Relaxed crystal structures

Cs2KAlF6 (Fm-3m), relaxed in HSE06:
{"group": "Fm-3m", "cell": {"a": 8.945}, "sites": [["Cs", "8c", 0.25, 0.25, 0.25], ["K", "4a", 0, 0, 0], ["Al", "4b", 0.5, 0.5, 0.5], ["F", "24e", 0.2956, 0, 0]]}

RbKMg2F6 (Fm-3m), relaxed in HSE06:
{"group": "Fm-3m", "cell": {"a": 8.091}, "sites": [["Mg", "8c", 0.25, 0.25, 0.25], ["K", "4a", 0, 0, 0], ["Rb", "4b", 0.5, 0.5, 0.5], ["F", "24d", 0, 0.25, 0.25]]}

KNaMg2F6 (Fm-3m), relaxed in HSE06:
{"group": "Fm-3m", "cell": {"a": 7.917}, "sites": [["Mg", "8c", 0.25, 0.25, 0.25], ["K", "4a", 0, 0, 0], ["Na", "4b", 0.5, 0.5, 0.5], ["F", "24d", 0, 0.25, 0.25]]}

CsKMg2F6 (Fm-3m), relaxed in HSE06:
{"group": "Fm-3m", "cell": {"a": 8.238}, "sites": [["Mg", "8c", 0.25, 0.25, 0.25], ["K", "4a", 0, 0, 0], ["Cs", "4b", 0.5, 0.5, 0.5], ["F", "24d", 0, 0.25, 0.25]]}

KLi2LaF6 (Fm-3m), relaxed in HSE06:
{"group": "Fm-3m", "cell": {"a": 7.626}, "sites": [["Li", "8c", 0.25, 0.25, 0.25], ["K", "4a", 0, 0, 0], ["La", "4b", 0.5, 0.5, 0.5], ["F", "24d", 0, 0.25, 0.25]]}
